Relaxed structures: amorphous Al0.6Hf0.4O1.03N0.44 on 4H-SiC

The learned potential PET-MAD made the insulator by melting and quenching. DFT then relaxed each cell, the stacks only partly.

A periodic stack with two interfaces, and hydrogen caps where the channel is cut (Al27C120H24Hf18N23O54Si120), relaxed in r2SCAN:
386
Lattice="9.2284 5.328 0 -9.2284 5.328 0 0 0 43.4036" pbc="T T T"
Si 1.507 2.673 0.002
Si 4.602 2.68 0.035
Si -6.175 5.286 -0.002
Si 3.038 5.294 0.03
Si -0.013 10.597 0
Si -4.643 2.681 0.054
Si 6.074 5.328 0.07
C -0.02 1.742 0.587
C -1.563 4.445 0.615
C 1.504 4.433 0.647
C 7.651 4.425 0.574
C -6.172 7.091 0.568
C -3.098 7.109 0.628
C -0.019 7.095 0.613
C 3.06 7.086 0.592
C 6.13 7.109 0.635
C 1.521 9.739 0.611
C -4.634 4.446 0.654
C 4.572 4.429 0.684
Si -3.078 1.78 2.523
Si -0.003 1.768 2.501
Si -4.615 4.442 2.527
Si -1.542 4.443 2.502
Si 1.53 4.441 2.52
Si 4.606 4.437 2.545
Si -6.155 7.1 2.499
Si -3.075 7.103 2.511
Si -0.003 7.101 2.493
Si 3.069 7.1 2.502
Si -1.543 9.761 2.498
Si 1.535 9.759 2.504
C -1.538 0.888 3.142
C 1.538 0.888 3.142
C -6.152 3.552 3.142
C -3.076 3.552 3.142
C 0 3.552 3.142
C 3.076 3.552 3.142
C 6.152 3.552 3.142
C -4.614 6.216 3.142
C -1.538 6.216 3.142
C 1.538 6.216 3.142
C 4.614 6.216 3.142
C 0 8.88 3.142
Si -1.538 0.888 5.036
Si 1.538 0.888 5.036
Si -6.152 3.552 5.036
Si -3.076 3.552 5.036
Si 0 3.552 5.036
Si 3.076 3.552 5.036
Si 6.152 3.552 5.036
Si -4.614 6.216 5.036
Si -1.538 6.216 5.036
Si 1.538 6.216 5.036
Si 4.614 6.216 5.036
Si 0 8.88 5.036
C -3.076 1.776 5.666
C 0 1.776 5.666
C 3.076 1.776 5.666
C -7.69 4.44 5.666
C -4.614 4.44 5.666
C -1.538 4.44 5.666
C 1.538 4.44 5.666
C 4.614 4.44 5.666
C 7.69 4.44 5.666
C -3.076 7.104 5.666
C 0 7.104 5.666
C 3.076 7.104 5.666
Si -3.076 1.776 7.554
Si 0 1.776 7.554
Si 3.076 1.776 7.554
Si -7.69 4.44 7.554
Si -4.614 4.44 7.554
Si -1.538 4.44 7.554
Si 1.538 4.44 7.554
Si 4.614 4.44 7.554
Si 7.69 4.44 7.554
Si -3.076 7.104 7.554
Si 0 7.104 7.554
Si 3.076 7.104 7.554
C 0 0 8.178
C -4.614 2.664 8.178
C -1.538 2.664 8.178
C 1.538 2.664 8.178
C 4.614 2.664 8.178
C -6.152 5.328 8.178
C -3.076 5.328 8.178
C 0 5.328 8.178
C 3.076 5.328 8.178
C 6.152 5.328 8.178
C -1.538 7.992 8.178
C 1.538 7.992 8.178
Si 0 0 10.071
Si -4.614 2.664 10.071
Si -1.538 2.664 10.071
Si 1.538 2.664 10.071
Si 4.614 2.664 10.071
Si -6.152 5.328 10.071
Si -3.076 5.328 10.071
Si 0 5.328 10.071
Si 3.076 5.328 10.071
Si 6.152 5.328 10.071
Si -1.538 7.992 10.071
Si 1.538 7.992 10.071
C -3.076 1.776 10.702
C 0 1.776 10.702
C 3.076 1.776 10.702
C -7.69 4.44 10.702
C -4.614 4.44 10.702
C -1.538 4.44 10.702
C 1.538 4.44 10.702
C 4.614 4.44 10.702
C 7.69 4.44 10.702
C -3.076 7.104 10.702
C 0 7.104 10.702
C 3.076 7.104 10.702
H -3.076 1.776 11.772
H 0 1.776 11.772
H 3.076 1.776 11.772
H -7.69 4.44 11.772
H -4.614 4.44 11.772
H -1.538 4.44 11.772
H 1.538 4.44 11.772
H 4.614 4.44 11.772
H 7.69 4.44 11.772
H -3.076 7.104 11.772
H 0 7.104 11.772
H 3.076 7.104 11.772
H -3.076 1.776 15.632
H 0 1.776 15.632
H 3.076 1.776 15.632
H -7.69 4.44 15.632
H -4.614 4.44 15.632
H -1.538 4.44 15.632
H 1.538 4.44 15.632
H 4.614 4.44 15.632
H 7.69 4.44 15.632
H -3.076 7.104 15.632
H 0 7.104 15.632
H 3.076 7.104 15.632
C -3.076 1.776 16.702
C 0 1.776 16.702
C 3.076 1.776 16.702
C -7.69 4.44 16.702
C -4.614 4.44 16.702
C -1.538 4.44 16.702
C 1.538 4.44 16.702
C 4.614 4.44 16.702
C 7.69 4.44 16.702
C -3.076 7.104 16.702
C 0 7.104 16.702
C 3.076 7.104 16.702
Si 0 0 17.333
Si -4.614 2.664 17.333
Si -1.538 2.664 17.333
Si 1.538 2.664 17.333
Si 4.614 2.664 17.333
Si -6.152 5.328 17.333
Si -3.076 5.328 17.333
Si 0 5.328 17.333
Si 3.076 5.328 17.333
Si 6.152 5.328 17.333
Si -1.538 7.992 17.333
Si 1.538 7.992 17.333
C 0 0 19.227
C -4.614 2.664 19.227
C -1.538 2.664 19.227
C 1.538 2.664 19.227
C 4.614 2.664 19.227
C -6.152 5.328 19.227
C -3.076 5.328 19.227
C 0 5.328 19.227
C 3.076 5.328 19.227
C 6.152 5.328 19.227
C -1.538 7.992 19.227
C 1.538 7.992 19.227
Si -3.076 1.776 19.85
Si 0 1.776 19.85
Si 3.076 1.776 19.85
Si -7.69 4.44 19.85
Si -4.614 4.44 19.85
Si -1.538 4.44 19.85
Si 1.538 4.44 19.85
Si 4.614 4.44 19.85
Si 7.69 4.44 19.85
Si -3.076 7.104 19.85
Si 0 7.104 19.85
Si 3.076 7.104 19.85
C -3.076 1.776 21.738
C 0 1.776 21.738
C 3.076 1.776 21.738
C -7.69 4.44 21.738
C -4.614 4.44 21.738
C -1.538 4.44 21.738
C 1.538 4.44 21.738
C 4.614 4.44 21.738
C 7.69 4.44 21.738
C -3.076 7.104 21.738
C 0 7.104 21.738
C 3.076 7.104 21.738
Si -1.538 0.888 22.369
Si 1.538 0.888 22.369
Si -6.152 3.552 22.369
Si -3.076 3.552 22.369
Si 0 3.552 22.369
Si 3.076 3.552 22.369
Si 6.152 3.552 22.369
Si -4.614 6.216 22.369
Si -1.538 6.216 22.369
Si 1.538 6.216 22.369
Si 4.614 6.216 22.369
Si 0 8.88 22.369
C -1.538 0.888 24.262
C 1.538 0.888 24.262
C -6.152 3.552 24.262
C -3.076 3.552 24.262
C 0 3.552 24.262
C 3.076 3.552 24.262
C 6.152 3.552 24.262
C -4.614 6.216 24.262
C -1.538 6.216 24.262
C 1.538 6.216 24.262
C 4.614 6.216 24.262
C 0 8.88 24.262
Si -3.069 1.779 24.878
Si 0.002 1.778 24.9
Si 3.071 1.777 24.911
Si -7.688 4.444 24.896
Si -4.608 4.446 24.88
Si -1.53 4.442 24.898
Si 1.541 4.442 24.909
Si 4.617 4.436 24.904
Si 7.694 4.444 24.897
Si -3.075 7.101 24.901
Si 0.004 7.098 24.883
Si 3.09 7.1 24.875
C 3.134 7.109 26.741
C -3.038 1.794 26.754
C 0.012 1.789 26.81
C 3.059 1.776 26.821
C -7.669 4.447 26.814
C 4.638 4.431 26.794
C -4.581 4.464 26.754
C -1.502 4.451 26.797
C 1.557 4.455 26.812
C 7.712 4.461 26.8
C -3.056 7.099 26.788
C 0.027 7.109 26.756
Si 1.589 7.963 27.311
Si 0.016 0.022 27.437
Si -4.558 2.698 27.384
Si -1.519 2.681 27.398
Si -6.1 5.325 27.398
Si -3.041 5.328 27.411
Si 3.108 5.343 27.429
Si 6.166 5.35 27.371
Si -1.517 8.001 27.383
Si 1.527 2.694 27.46
Si 0.026 5.357 27.464
Si -4.602 7.962 27.464
O 6.095 5.494 29.02
O 1.736 7.888 28.959
O -1.435 7.993 28.985
O 0.128 0.116 29.105
N -4.461 2.744 29.102
O -1.566 2.69 29.109
O 1.358 2.811 29.138
O -3.004 5.136 29.062
O -5.98 5.235 29.088
N -4.699 7.906 29.141
N -0.003 5.386 29.221
N 3.084 5.424 29.162
Al 3.378 7.135 29.928
Al -3.065 1.78 29.981
Al -1.518 4.514 30.143
Al 1.618 4.572 30.088
Al -0.528 7.005 30.061
Hf 4.668 4.276 30.214
Al -4.443 4.417 30.154
Hf 1.528 9.528 30.265
Al -5.841 6.994 30.379
Hf 0.059 1.694 30.678
O 4.781 6.373 31.134
O 0.092 8.338 31.126
O -1.884 1.233 31.243
N 3.027 3.412 31.162
O -2.922 3.823 31.186
N -7.423 5.976 31.217
N 3.062 8.528 31.194
O -0.165 3.715 31.252
O -1.537 6.209 31.301
N -4.691 5.908 31.477
O 1.828 5.688 31.658
O 5.956 4.115 31.948
Al 2.302 4.168 32.638
Hf -3.024 5.423 32.635
O 0.081 1.769 32.767
Hf 2.647 7.333 32.804
Hf 6.073 6.108 32.85
Hf -1.026 8.151 32.852
Hf -6.244 5.561 32.974
Al -0.361 3.436 33.071
Hf 4.9 3.164 33.443
O 3.139 2.209 33.516
O 3.591 4.852 33.601
O -0.803 9.925 33.573
O 0.408 7.086 33.685
N -2.672 7.244 33.768
N 4.537 7.265 33.814
O 2.552 9.059 33.785
O -1.304 4.71 33.864
N 1.164 3.846 34.057
Al -0.194 0.784 34.216
N -4.348 5.115 34.25
O -1.882 1.791 34.266
O 5.809 4.83 34.56
O -7.584 6.002 34.664
Al -4.995 3.5 34.847
Hf 0.417 5.486 34.965
Al 4.026 5.887 35
O 2.299 6.579 35.188
Hf 2.381 2.65 35.552
N 4.498 2.671 35.611
Hf -3.476 6.452 35.633
O -0.206 0.987 36.072
O -6.242 3.953 36.212
Al 5.748 4.055 36.195
Hf -2.073 1.894 36.262
Al -7.843 5.286 36.297
O -4.065 2.623 36.382
Al 1.858 7.843 36.361
O 4.23 5.086 36.579
O 0.548 9.029 36.586
N 1.568 4.231 36.778
O -0.093 6.498 36.828
O -2.325 8.065 36.806
O -1.38 3.571 37.009
O 6.686 5.353 37.093
O -3.895 5.162 37.172
O -6.772 6.486 37.155
Al -0.677 8.105 37.538
Al -5.198 3.42 37.618
O 2.791 7.343 37.767
Hf -0.012 4.654 37.985
Hf 3.042 5.381 38.227
Al -3.197 5.244 38.728
Al 6.276 5.114 38.753
Al -6.062 6.125 38.788
N -5.784 4.268 39.198
O -1.584 5.62 39.315
N -0.118 8.494 39.328
O 1.252 5.745 39.4
N 4.752 5.896 39.401
O -4.331 6.459 39.491
O 0.139 3.429 39.593
O -3.264 3.673 39.634
O 6.138 3.604 39.743
O 3.042 3.847 39.655
N 7.6 5.915 39.74
O -7.633 6.131 39.657
Hf 1.628 9.402 40.255
Hf -0.027 1.669 40.501
Al -1.367 9.393 40.492
Hf 5.989 7.114 40.575
Al 1.534 4.368 40.723
Al 4.435 4.423 40.74
Al 0.116 6.973 40.672
Al -4.669 4.451 40.845
Al -3.25 7.252 40.834
Al -1.586 4.523 40.91
N -0.004 5.293 41.628
N -3.173 5.413 41.644
N -1.577 7.88 41.594
N 1.461 7.93 41.612
N -1.581 2.726 41.654
O 0.01 10.478 41.701
O -4.58 2.828 41.789
O 1.405 2.764 41.762
O 4.712 2.836 41.773
O -6.121 5.086 41.755
O 3.011 5.07 41.791
O 5.788 5.393 41.839
Si -1.553 7.952 43.329
Si 1.512 7.953 43.309
Si -1.561 2.672 43.381
Si -3.111 5.345 43.388
Si -0.019 5.328 43.364

A periodic stack with two interfaces, and hydrogen caps where the channel is cut (Al27C120H24Hf18N23O54Si120), relaxed in r2SCAN:
386
Lattice="9.2284 5.328 0 -9.2284 5.328 0 0 0 44.1473" pbc="T T T"
Si -4.634 2.693 0
Si 3.027 5.363 0.029
Si 1.511 2.679 0.15
Si -6.14 5.381 0.09
Si 1.518 7.965 0.05
C -0.011 1.74 0.627
C -3.082 1.793 0.598
C -1.554 4.436 0.558
C 7.651 4.448 0.586
C -4.622 4.452 0.635
C 1.485 4.477 0.618
C 4.577 4.469 0.602
C -3.154 7.115 0.585
C -0.063 7.123 0.604
C 3.074 7.11 0.646
C 3.055 1.814 0.684
C 1.533 9.764 0.653
Si -3.075 1.781 2.5
Si -0.005 1.764 2.523
Si 3.082 1.783 2.543
Si -4.609 4.44 2.517
Si -1.537 4.44 2.474
Si 4.609 4.444 2.503
Si 7.686 4.439 2.498
Si 1.523 4.454 2.514
Si -3.093 7.106 2.483
Si -0.017 7.103 2.491
Si 3.08 7.102 2.526
Si 1.534 9.765 2.527
C -1.538 0.888 3.142
C 1.538 0.888 3.142
C -6.152 3.552 3.142
C -3.076 3.552 3.142
C 0 3.552 3.142
C 3.076 3.552 3.142
C 6.152 3.552 3.142
C -4.614 6.216 3.142
C -1.538 6.216 3.142
C 1.538 6.216 3.142
C 4.614 6.216 3.142
C 0 8.88 3.142
Si -1.538 0.888 5.036
Si 1.538 0.888 5.036
Si -6.152 3.552 5.036
Si -3.076 3.552 5.036
Si 0 3.552 5.036
Si 3.076 3.552 5.036
Si 6.152 3.552 5.036
Si -4.614 6.216 5.036
Si -1.538 6.216 5.036
Si 1.538 6.216 5.036
Si 4.614 6.216 5.036
Si 0 8.88 5.036
C -3.076 1.776 5.666
C 0 1.776 5.666
C 3.076 1.776 5.666
C -7.69 4.44 5.666
C -4.614 4.44 5.666
C -1.538 4.44 5.666
C 1.538 4.44 5.666
C 4.614 4.44 5.666
C 7.69 4.44 5.666
C -3.076 7.104 5.666
C 0 7.104 5.666
C 3.076 7.104 5.666
Si -3.076 1.776 7.554
Si 0 1.776 7.554
Si 3.076 1.776 7.554
Si -7.69 4.44 7.554
Si -4.614 4.44 7.554
Si -1.538 4.44 7.554
Si 1.538 4.44 7.554
Si 4.614 4.44 7.554
Si 7.69 4.44 7.554
Si -3.076 7.104 7.554
Si 0 7.104 7.554
Si 3.076 7.104 7.554
C 0 0 8.178
C -4.614 2.664 8.178
C -1.538 2.664 8.178
C 1.538 2.664 8.178
C 4.614 2.664 8.178
C -6.152 5.328 8.178
C -3.076 5.328 8.178
C 0 5.328 8.178
C 3.076 5.328 8.178
C 6.152 5.328 8.178
C -1.538 7.992 8.178
C 1.538 7.992 8.178
Si 0 0 10.071
Si -4.614 2.664 10.071
Si -1.538 2.664 10.071
Si 1.538 2.664 10.071
Si 4.614 2.664 10.071
Si -6.152 5.328 10.071
Si -3.076 5.328 10.071
Si 0 5.328 10.071
Si 3.076 5.328 10.071
Si 6.152 5.328 10.071
Si -1.538 7.992 10.071
Si 1.538 7.992 10.071
C -3.076 1.776 10.702
C 0 1.776 10.702
C 3.076 1.776 10.702
C -7.69 4.44 10.702
C -4.614 4.44 10.702
C -1.538 4.44 10.702
C 1.538 4.44 10.702
C 4.614 4.44 10.702
C 7.69 4.44 10.702
C -3.076 7.104 10.702
C 0 7.104 10.702
C 3.076 7.104 10.702
H -3.076 1.776 11.772
H 0 1.776 11.772
H 3.076 1.776 11.772
H -7.69 4.44 11.772
H -4.614 4.44 11.772
H -1.538 4.44 11.772
H 1.538 4.44 11.772
H 4.614 4.44 11.772
H 7.69 4.44 11.772
H -3.076 7.104 11.772
H 0 7.104 11.772
H 3.076 7.104 11.772
H -3.076 1.776 15.632
H 0 1.776 15.632
H 3.076 1.776 15.632
H -7.69 4.44 15.632
H -4.614 4.44 15.632
H -1.538 4.44 15.632
H 1.538 4.44 15.632
H 4.614 4.44 15.632
H 7.69 4.44 15.632
H -3.076 7.104 15.632
H 0 7.104 15.632
H 3.076 7.104 15.632
C -3.076 1.776 16.702
C 0 1.776 16.702
C 3.076 1.776 16.702
C -7.69 4.44 16.702
C -4.614 4.44 16.702
C -1.538 4.44 16.702
C 1.538 4.44 16.702
C 4.614 4.44 16.702
C 7.69 4.44 16.702
C -3.076 7.104 16.702
C 0 7.104 16.702
C 3.076 7.104 16.702
Si 0 0 17.333
Si -4.614 2.664 17.333
Si -1.538 2.664 17.333
Si 1.538 2.664 17.333
Si 4.614 2.664 17.333
Si -6.152 5.328 17.333
Si -3.076 5.328 17.333
Si 0 5.328 17.333
Si 3.076 5.328 17.333
Si 6.152 5.328 17.333
Si -1.538 7.992 17.333
Si 1.538 7.992 17.333
C 0 0 19.227
C -4.614 2.664 19.227
C -1.538 2.664 19.227
C 1.538 2.664 19.227
C 4.614 2.664 19.227
C -6.152 5.328 19.227
C -3.076 5.328 19.227
C 0 5.328 19.227
C 3.076 5.328 19.227
C 6.152 5.328 19.227
C -1.538 7.992 19.227
C 1.538 7.992 19.227
Si -3.076 1.776 19.85
Si 0 1.776 19.85
Si 3.076 1.776 19.85
Si -7.69 4.44 19.85
Si -4.614 4.44 19.85
Si -1.538 4.44 19.85
Si 1.538 4.44 19.85
Si 4.614 4.44 19.85
Si 7.69 4.44 19.85
Si -3.076 7.104 19.85
Si 0 7.104 19.85
Si 3.076 7.104 19.85
C -3.076 1.776 21.738
C 0 1.776 21.738
C 3.076 1.776 21.738
C -7.69 4.44 21.738
C -4.614 4.44 21.738
C -1.538 4.44 21.738
C 1.538 4.44 21.738
C 4.614 4.44 21.738
C 7.69 4.44 21.738
C -3.076 7.104 21.738
C 0 7.104 21.738
C 3.076 7.104 21.738
Si -1.538 0.888 22.369
Si 1.538 0.888 22.369
Si -6.152 3.552 22.369
Si -3.076 3.552 22.369
Si 0 3.552 22.369
Si 3.076 3.552 22.369
Si 6.152 3.552 22.369
Si -4.614 6.216 22.369
Si -1.538 6.216 22.369
Si 1.538 6.216 22.369
Si 4.614 6.216 22.369
Si 0 8.88 22.369
C -1.538 0.888 24.262
C 1.538 0.888 24.262
C -6.152 3.552 24.262
C -3.076 3.552 24.262
C 0 3.552 24.262
C 3.076 3.552 24.262
C 6.152 3.552 24.262
C -4.614 6.216 24.262
C -1.538 6.216 24.262
C 1.538 6.216 24.262
C 4.614 6.216 24.262
C 0 8.88 24.262
Si 0.01 1.773 24.894
Si -4.611 4.431 24.889
Si -1.536 4.437 24.86
Si 1.539 4.438 24.893
Si 4.625 4.432 24.922
Si 7.689 4.443 24.909
Si -6.143 7.104 24.913
Si -3.07 7.101 24.913
Si -0.003 7.105 24.868
Si 3.083 7.1 24.877
Si 6.16 7.096 24.895
Si 1.535 9.769 24.899
C -1.521 4.427 26.722
C 0.005 7.105 26.741
C -3.028 1.754 26.788
C 0.042 1.771 26.78
C -4.599 4.403 26.772
C 1.546 4.441 26.794
C -6.11 7.093 26.81
C -3.035 7.083 26.832
C 3.105 7.081 26.755
C -1.527 9.771 26.818
C 1.539 9.756 26.811
C 4.654 4.413 26.851
Si -0.016 5.336 27.34
Si 1.551 7.956 27.335
Si 0.008 0.012 27.44
Si -1.489 2.667 27.352
Si -6.133 5.309 27.393
Si -3.055 5.281 27.367
Si 3.103 5.3 27.368
Si 4.662 7.932 27.416
Si -1.498 8.003 27.421
Si 1.587 2.658 27.457
Si 6.184 5.332 27.499
Si -4.564 7.947 27.522
O -1.42 2.794 29.002
O -3.026 5.054 29.011
O -6.058 5.208 29.019
O -0.254 5.433 28.989
O 3.09 5.362 29.044
O 1.554 7.719 28.969
O -0.081 0.139 29.09
N 4.643 7.76 29.142
O -4.441 7.886 29.136
O -1.326 8.105 29.088
N 1.63 2.715 29.153
O 6.276 5.417 29.169
Al 3.029 7.089 29.816
Al -1.573 4.343 29.98
Hf -4.756 4.353 30.199
Hf 0.188 1.786 30.342
Al 5.947 7.019 30.432
Hf -0.07 7.059 30.372
Hf 2.198 4.115 30.491
Hf 7.588 4.483 30.618
O 0.043 3.77 30.936
O 1.835 6.229 30.93
Al -4.198 7.593 30.859
O 0.289 8.943 31.04
O -1.672 1.19 31.092
O -2.969 3.494 31.059
O 3.242 8.352 31.225
O -1.396 5.649 31.294
O -4.265 5.867 31.431
O 3.522 2.988 31.492
N -2.712 8.415 31.599
O 4.924 6.103 31.685
N 1.065 1.318 32.203
Al 0.804 10.104 32.344
Al -0.002 4.776 32.497
O 1.685 4.264 32.694
O 0.223 6.768 32.735
Hf 2.29 7.298 32.72
Hf -2.828 4.946 32.823
N 8.268 4.787 32.932
Al 2.557 2.627 33.041
Hf -1.524 8.083 33.347
Hf 5.168 5.412 33.548
N 1.901 9.165 33.505
N -1.177 3.901 33.634
O -5.688 6.562 33.746
Hf -0.778 1.3 33.819
O -4.217 4.052 34.045
Al -5.837 4.843 34.006
N -2.757 6.575 33.98
N 3.719 3.743 34.285
N 3.376 6.508 34.269
N 6.458 6.733 34.414
O 6.382 3.81 34.774
Hf -4.261 7.576 34.93
O 0.766 2.414 35.041
Al 2.629 4.917 35.115
O -0.309 8.063 35.194
Al -3.167 2.994 35.279
Al -0.327 3.831 35.294
Al 1.171 9.238 35.292
O 0.855 5.228 35.437
O -9.222 5.326 35.5
O -6.501 4.916 35.635
Al 3.445 7.195 36.009
Al 0.278 6.746 36.316
O -4.628 3.104 36.441
N -1.76 3.392 36.471
O 1.835 7.839 36.462
Hf -1.545 9.561 36.479
O -4.894 6.712 36.647
O 3.368 5.578 36.706
Hf 1.638 1.436 36.767
Al -5.161 4.838 37.005
O 6.825 5.774 37.451
N -0.684 6.18 37.697
O -2.765 8.165 37.707
N 2.096 3.171 37.775
Al -1.737 4.73 37.828
N -0.192 8.985 37.831
O 0.056 1.519 37.939
O -3.523 5.116 37.945
Al -1.624 2.092 37.982
N -6.657 5.2 38.05
Al -3.876 6.851 38.228
Hf 2.979 4.875 38.611
Hf 1.584 8.707 38.678
Al -1.182 7.626 38.751
O -0.95 3.57 38.993
Al 0.754 2.974 39.061
Al 6.255 5.274 39.075
O 2.324 6.793 39.255
O -2.71 1.663 39.55
N 4.684 4.528 39.603
Al -6.521 6.04 39.691
O -4.978 6.993 39.656
O -2.346 6.828 39.996
O 7.277 4.289 40.135
O 0.117 7.935 40.225
O 1.24 1.697 40.279
O 1.793 4.282 40.287
O -7.027 4.451 40.348
Hf -3.692 8.357 40.847
Hf 1.386 6.443 41.232
Al -0.774 9.119 41.365
Hf -3.067 1.819 41.541
Al -1.763 6.241 41.663
Al 0.253 1.649 41.793
Al 2.679 3.691 41.756
Al -7.34 4.348 42.027
N -1.36 2.407 42.347
N -0.136 5.575 42.262
N 0.163 10.497 42.327
N 4.246 2.913 42.356
N -1.848 8.011 42.353
O -4.536 2.685 42.499
O 2.789 5.339 42.495
O -3.051 5.378 42.461
O 6.06 5.397 42.464
N 1.631 7.97 42.504
O 1.454 2.703 42.624
O -6.167 5.438 42.624
Si -0.065 5.377 44.007
Si -1.512 2.651 44.082
Si 4.527 2.708 44.06
Si -3.113 5.332 44.089
Si 6.109 5.341 44.131
Si -1.641 8.004 44.08
Si -0.008 10.598 44.132
